Relaxed surfaces of RbAgHfSe3 (Cmcm)

Miller indices refer to the conventional cell with roughly a = 4.0 Å, b = 15.3 Å, c = 10.5 Å. A slab's termination, or an adsorbate's site, needn't be the most stable one. Unless it was free, the lattice is the bulk crystal's, which may come from another functional.

A (130) slab (8 Ag, 8 Hf, 8 Rb and 24 Se atoms), relaxed in r2SCAN with the first 14 atoms held:
48
Lattice="9.7103 0 0 0 10.5107 0 0 0 28.4416" pbc="T T F"
Ag 5.463 2.628 12.189
Ag 6.659 7.883 13.117
Rb 0.635 7.883 13.466
Se 4.094 7.883 13.639
Se 7.518 5.575 13.784
Se 7.518 10.191 13.784
Hf 4.844 0 14.221
Hf 4.844 5.255 14.221
Se 2.171 0.319 14.658
Se 2.171 4.936 14.658
Se 5.594 2.628 14.803
Rb 9.053 2.628 14.975
Ag 3.03 2.628 15.324
Ag 4.226 7.883 16.253
Se 0.91 2.922 7.762
Rb 4.215 2.444 8.5
Se 6.654 4.771 8.548
Se 7.224 0.885 8.595
Ag 0.439 0.712 8.846
Hf 8.485 3.157 9.108
Ag 9.093 7.712 10.091
Rb 3.12 7.788 10.216
Se 6.517 7.977 10.384
Se 9.677 5.308 10.603
Se 0.342 9.89 10.947
Hf 7.386 0.03 11.06
Hf 7.098 5.549 11.081
Se 4.659 0.302 11.518
Se 8.137 2.546 11.634
Se 4.508 4.913 11.568
Rb 1.871 2.557 11.818
Rb 7.818 7.812 16.624
Se 1.551 7.802 16.807
Se 5.03 5.557 16.924
Se 5.181 10.168 16.874
Hf 2.591 0.294 17.361
Hf 2.303 5.285 17.382
Se 9.346 4.635 17.494
Se 0.012 0.052 17.838
Se 3.172 2.721 18.057
Rb 6.568 2.533 18.226
Ag 0.596 2.457 18.351
Hf 1.203 8.412 19.334
Ag 9.25 5.967 19.596
Se 2.464 6.14 19.847
Rb 5.473 7.699 19.941
Se 3.034 10.026 19.893
Se 8.779 8.178 20.68

A (130) slab (8 Ag, 8 Hf, 8 Rb and 24 Se atoms), relaxed in r2SCAN with the first 22 atoms held:
48
Lattice="9.7103 0 0 0 10.5107 0 0 0 27.5135" pbc="T T F"
Rb 7.912 7.883 11.434
Se 1.661 7.883 11.607
Se 5.085 5.575 11.752
Se 5.085 10.191 11.752
Hf 2.411 0 12.189
Hf 2.411 5.255 12.189
Se 9.448 0.319 12.626
Se 9.448 4.936 12.626
Se 3.161 2.628 12.771
Rb 6.62 2.628 12.944
Ag 0.597 2.628 13.293
Ag 1.793 7.883 14.221
Rb 5.479 7.883 14.57
Se 8.939 7.883 14.742
Se 2.652 5.575 14.887
Se 2.652 10.191 14.887
Hf 9.689 0 15.324
Hf 9.689 5.255 15.324
Se 7.015 0.319 15.762
Se 7.015 4.936 15.762
Se 0.728 2.628 15.906
Rb 4.187 2.628 16.079
Rb 0.6 7.883 8.234
Ag 6.618 7.883 8.232
Se 4.042 7.883 8.3
Se 7.383 5.535 8.622
Se 7.383 10.231 8.622
Se 5.371 2.628 8.827
Hf 4.919 5.273 9.212
Hf 4.919 10.493 9.212
Rb 9.092 2.628 9.427
Se 2.186 0.29 9.525
Se 2.186 4.966 9.525
Ag 3.096 2.628 10.144
Ag 4.199 7.883 10.905
Ag 7.901 2.628 16.608
Ag 9.004 7.883 17.369
Se 0.203 5.545 17.989
Se 0.203 10.221 17.989
Rb 3.008 7.883 18.086
Hf 7.181 0.018 18.301
Hf 7.181 5.238 18.301
Se 6.729 7.883 18.686
Se 4.717 0.279 18.891
Se 4.717 4.976 18.891
Se 8.058 2.628 19.214
Rb 1.789 2.628 19.28
Ag 5.482 2.628 19.282

A (010) slab (8 Ag, 8 Hf, 8 Rb and 24 Se atoms), relaxed in r2SCAN with the first 20 atoms held:
48
Lattice="7.9374 0 0 0 10.5107 0 0 0 31.3385" pbc="T T F"
Ag 1.984 2.628 12.59
Ag 5.953 2.628 12.59
Se 0 7.883 12.783
Se 3.969 7.883 12.783
Se 1.984 0.319 13.678
Se 5.953 0.319 13.678
Se 1.984 4.936 13.678
Se 5.953 4.936 13.678
Rb 1.984 7.883 15.622
Rb 5.953 7.883 15.622
Rb 0 2.628 15.717
Rb 3.969 2.628 15.717
Se 0 5.575 17.661
Se 3.969 5.575 17.661
Se 0 10.191 17.661
Se 3.969 10.191 17.661
Se 1.984 2.628 18.556
Se 5.953 2.628 18.556
Ag 0 7.883 18.748
Ag 3.969 7.883 18.748
Rb 0.035 7.883 8.333
Rb 5.914 2.628 8.415
Se 1.976 5.556 9.991
Se 5.963 5.583 9.973
Se 1.976 10.21 9.991
Se 5.963 10.183 9.973
Se 0.027 2.628 10.9
Se 3.935 2.628 10.906
Ag 2.045 7.883 11.063
Ag 5.907 7.883 11.091
Hf 0.006 0.014 11.845
Hf 3.951 -0.001 11.825
Hf 0.006 5.242 11.845
Hf 3.951 5.256 11.825
Hf 2.002 0.001 19.514
Hf 2.002 5.255 19.514
Hf 5.947 5.269 19.494
Hf 5.947 10.497 19.494
Ag 0.046 2.628 20.248
Ag 3.908 2.628 20.275
Se 2.018 7.883 20.433
Se 5.926 7.883 20.438
Se 3.977 0.301 21.348
Se 3.977 4.955 21.348
Se 7.927 0.328 21.365
Se 7.927 4.928 21.365
Rb 0.039 7.883 22.924
Rb 5.918 2.628 23.005

A (131) slab (8 Ag, 8 Hf, 8 Rb and 24 Se atoms), relaxed in r2SCAN with the first 17 atoms held:
48
Lattice="9.7103 0 0 2.433 10.9684 0 0 0 27.2538" pbc="T T F"
Se 1.661 5.032 11.476
Se 9.448 1.916 11.61
Ag 3.03 10.482 11.589
Se 5.085 7.202 12.274
Hf 2.411 7.383 12.785
Se 9.448 7.564 13.295
Se 2.652 1.882 13.959
Ag 1.793 4.284 13.98
Se 3.161 9.735 14.093
Hf 9.689 1.451 14.287
Rb 5.479 4.185 14.315
Rb 6.62 9.686 14.259
Se 8.939 4.135 14.48
Se 7.015 1.02 14.614
Ag 10.307 9.586 14.593
Se 2.652 6.306 15.279
Hf 9.689 6.487 15.789
Se 6.208 0.639 7.607
Se 3.883 7.229 7.848
Se 7.475 3.895 8.126
Ag 5.947 5.829 8.136
Rb 10.225 6.177 8.13
Rb 9.588 0.926 8.176
Ag 6.87 10.1 8.439
Se 2.704 2.999 8.539
Hf 5.311 2.703 8.686
Se 7.351 7.793 9.428
Ag 3.654 5.317 9.717
Hf 4.875 8.33 9.998
Se 2.024 8.461 10.431
Se 5.373 10.856 10.477
Se 5.137 2.748 11.246
Rb 9.025 10.465 11.164
Hf 2.408 2.485 11.306
Rb 7.849 5.086 11.382
Se 7.017 6.77 16.099
Se 9.837 0.923 16.929
Ag 9.03 3.329 17.009
Hf 7.057 0.476 17.074
Se 10.213 8.876 17.201
Se 4.613 0.005 17.469
Rb 2.942 2.968 17.692
Rb 4.057 8.7 17.669
Se 6.517 3.051 18.039
Hf 7.358 5.49 18.263
Se 9.92 5.453 18.267
Ag 7.669 8.601 18.371
Se 6.401 6.961 19.971

A (152) slab (10 Ag, 10 Hf, 10 Rb and 30 Se atoms), relaxed in r2SCAN with the first 20 atoms held:
60
Lattice="12.5416 0 0 6.2793 11.5779 0 0 0 25.8026" pbc="T T F"
Se 5.821 1.904 11.054
Se 2.542 4.417 11.118
Ag 5.156 4.36 11.241
Rb 13.289 10.162 11.214
Rb 8.638 3.832 12.385
Ag 16.771 9.633 12.358
Se 9.827 0.512 12.545
Se 6.843 9.576 12.481
Se 12.967 6.88 12.813
Hf 12.525 0.699 12.901
Hf 15.664 6.488 12.901
Se 5.821 6.095 12.99
Se 2.681 0.886 13.258
Se 11.944 3.399 13.321
Ag 2.016 3.342 13.445
Rb 10.149 9.144 13.418
Rb 5.498 2.814 14.588
Ag 13.632 8.615 14.561
Se 16.245 8.558 14.685
Se 12.967 11.072 14.749
Se 7.022 0.988 7.001
Se 10.517 7.06 7.447
Rb 15.427 5.639 7.82
Ag 5.048 0.028 8.178
Se 3.591 2.392 8.186
Ag 8.651 5.427 8.275
Se 6.662 8.844 8.439
Rb 10.244 0.069 8.507
Hf 6.566 2.789 8.731
Se 5.98 5.401 8.831
Hf 9.127 8.38 8.997
Se 9.031 3.038 9.24
Rb 11.738 4.888 10.092
Se 10.129 10.462 10.102
Ag 7.441 10.694 10.085
Se 12.958 1.519 10.354
Hf 3.089 1.876 10.596
Se 16.068 7.88 10.589
Hf 6.191 7.576 10.8
Se 8.797 6.903 11
Se 9.99 6.073 14.803
Hf 12.597 5.399 15.002
Se 15.26 5.095 15.213
Hf 15.699 11.1 15.207
Se 18.371 11.456 15.449
Ag 11.347 2.282 15.717
Se 8.658 2.514 15.701
Rb 7.049 8.088 15.711
Se 9.756 9.938 16.562
Hf 9.66 4.596 16.806
Se 12.807 7.575 16.971
Hf 12.222 10.186 17.071
Rb 2.264 1.329 17.295
Se 12.125 4.132 17.364
Ag 10.137 7.548 17.528
Ag 7.46 1.37 17.625
Se 15.196 10.583 17.617
Rb 15.902 7.337 17.983
Se 8.27 5.916 18.356
Se 5.486 0.41 18.802
